Relaxed crystal structures

HgGa2Te2 (P-3m1), relaxed in r2SCAN+rVV10:
{"group": "P-3m1", "cell": {"a": 4.039, "c": 11.156}, "sites": [["Hg", "1a", 0, 0, 0], ["Ga", "2c", 0, 0, 0.2288], ["Te", "2d", "1/3", "2/3", 0.344]]}

GaPHI (P3m1), relaxed in r2SCAN+rVV10:
{"group": "P3m1", "cell": {"a": 3.98, "c": 6.635}, "sites": [["Ga", "1a", 0, 0, 0.4], ["I", "1a", 0, 0, 0.78], ["P", "1b", "1/3", "2/3", 0.2974], ["H", "1b", "1/3", "2/3", 0.0838]]}

Ga2As2HBr (R3m), relaxed in r2SCAN+rVV10:
{"group": "R3m", "cell": {"a": 4.023, "c": 28.581}, "sites": [["H", "3a", 0, 0, 0.3333], ["As", "3a", 0, 0, 0.3859], ["Ga", "3a", 0, 0, 0.0791], ["As", "3a", 0, 0, 0.164], ["Ga", "3a", 0, 0, 0.8584], ["Br", "3a", 0, 0, 0.9399]]}

Ga4As4H4IBr3 (Pm), relaxed in r2SCAN+rVV10:
{"group": "Pm", "cell": {"a": 14.077, "b": 4.072, "c": 6.433, "beta": 90.09}, "sites": [["Ga", "1a", 0, 0, 0.4], ["Ga", "1b", 0.2509, 0.5, 0.4226], ["Ga", "1a", 0.5001, 0, 0.4221], ["Ga", "1b", 0.7493, 0.5, 0.4226], ["I", "1a", 0.0009, 0, 0.7928], ["Br", "1b", 0.2552, 0.5, 0.7837], ["Br", "1a", 0.5, 0, 0.7835], ["Br", "1b", 0.7448, 0.5, 0.7837], ["As", "1a", 0.169, 0, 0.3061], ["As", "1b", 0.4173, 0.5, 0.31], ["As", "1a", 0.6666, 0, 0.3104], ["As", "1b", 0.9142, 0.5, 0.2998], ["H", "1a", 0.1771, 0, 0.0729], ["H", "1b", 0.4177, 0.5, 0.0761], ["H", "1a", 0.6663, 0, 0.0764], ["H", "1b", 0.9054, 0.5, 0.0668]]}

Ga4As4H4ICl3 (Pm), relaxed in r2SCAN+rVV10:
{"group": "Pm", "cell": {"a": 14.02, "b": 4.064, "c": 6.255, "beta": 90.24}, "sites": [["Ga", "1a", 0, 0, 0.4], ["Ga", "1b", 0.2512, 0.5, 0.4422], ["Ga", "1a", 0.5001, 0, 0.4412], ["Ga", "1b", 0.749, 0.5, 0.4429], ["I", "1a", 0.0024, 0, 0.8046], ["Cl", "1b", 0.2567, 0.5, 0.7906], ["Cl", "1a", 0.4999, 0, 0.7902], ["Cl", "1b", 0.7436, 0.5, 0.7912], ["As", "1a", 0.1706, 0, 0.3174], ["As", "1b", 0.4175, 0.5, 0.3256], ["As", "1a", 0.6665, 0, 0.327], ["As", "1b", 0.9123, 0.5, 0.3063], ["H", "1a", 0.1847, 0, 0.0793], ["H", "1b", 0.4176, 0.5, 0.0854], ["H", "1a", 0.666, 0, 0.0867], ["H", "1b", 0.8969, 0.5, 0.0685]]}

Ga5As5H5IBr4 (Cm), relaxed in r2SCAN+rVV10:
{"group": "Cm", "cell": {"a": 35.177, "b": 4.071, "c": 6.409, "beta": 90.07}, "sites": [["Ga", "2a", 0, 0, 0.4], ["Ga", "2a", 0.2002, 0, 0.4224], ["Ga", "2a", 0.3996, 0, 0.4237], ["Ga", "2a", 0.6005, 0, 0.4231], ["Ga", "2a", 0.7999, 0, 0.4226], ["I", "2a", 0.0004, 0, 0.7942], ["Br", "2a", 0.2005, 0, 0.7852], ["Br", "2a", 0.3977, 0, 0.7861], ["Br", "2a", 0.6023, 0, 0.7856], ["Br", "2a", 0.7994, 0, 0.7855], ["As", "2a", 0.0677, 0, 0.3065], ["As", "2a", 0.2668, 0, 0.3105], ["As", "2a", 0.4656, 0, 0.3003], ["As", "2a", 0.6671, 0, 0.3104], ["As", "2a", 0.8665, 0, 0.3114], ["H", "2a", 0.071, 0, 0.0725], ["H", "2a", 0.2668, 0, 0.0758], ["H", "2a", 0.462, 0, 0.0665], ["H", "2a", 0.6673, 0, 0.0757], ["H", "2a", 0.8664, 0, 0.0767]]}

Ga5As5H5IBr4 (Cm), relaxed in r2SCAN+rVV10:
{"group": "Cm", "cell": {"a": 7.04, "b": 20.324, "c": 6.405, "beta": 90}, "sites": [["Ga", "2a", 0, 0, 0.4], ["Ga", "4b", -0.0005, 0.2003, 0.4238], ["Ga", "4b", -0.0001, 0.3997, 0.4238], ["I", "2a", -0.0007, 0, 0.7952], ["Br", "4b", 0.0003, 0.202, 0.7866], ["Br", "4b", -0.0009, 0.3982, 0.7866], ["As", "2a", 0.3379, 0, 0.3067], ["As", "4b", 0.3324, 0.1999, 0.3114], ["As", "4b", 0.3314, 0.3986, 0.3061], ["H", "2a", 0.3549, 0, 0.0725], ["H", "4b", 0.3317, 0.1999, 0.0766], ["H", "4b", 0.3235, 0.3935, 0.072]]}

Ga5As5H5IBr4 (Pmn21), relaxed in r2SCAN+rVV10:
{"group": "Pmn2_1", "cell": {"a": 20.236, "b": 7.942, "c": 5.789}, "sites": [["Ga", "2a", 0, 0.1373, 0], ["Ga", "4b", 0.2007, 0.1285, -0.0053], ["Ga", "4b", 0.4002, 0.116, -0.0028], ["As", "2a", 0, 0.8984, 0.7343], ["As", "4b", 0.1998, 0.8875, 0.7326], ["As", "4b", 0.3991, 0.8768, 0.7317], ["I", "2a", 0, 0.3925, 0.7398], ["Br", "4b", 0.2034, 0.3646, 0.7557], ["Br", "4b", 0.4011, 0.3501, 0.7535], ["H", "2a", 0, 0.7407, 0.8777], ["H", "4b", 0.1981, 0.7294, 0.8749], ["H", "4b", 0.3972, 0.7171, 0.8705]]}

GaAsHBr (Pmn21), relaxed in r2SCAN+rVV10:
{"group": "Pmn2_1", "cell": {"a": 4.042, "b": 7.802, "c": 5.748}, "sites": [["Ga", "2a", 0, 0.1285, 0], ["As", "2a", 0, 0.8823, 0.7374], ["Br", "2a", 0, 0.3665, 0.755], ["H", "2a", 0, 0.7222, 0.8822]]}
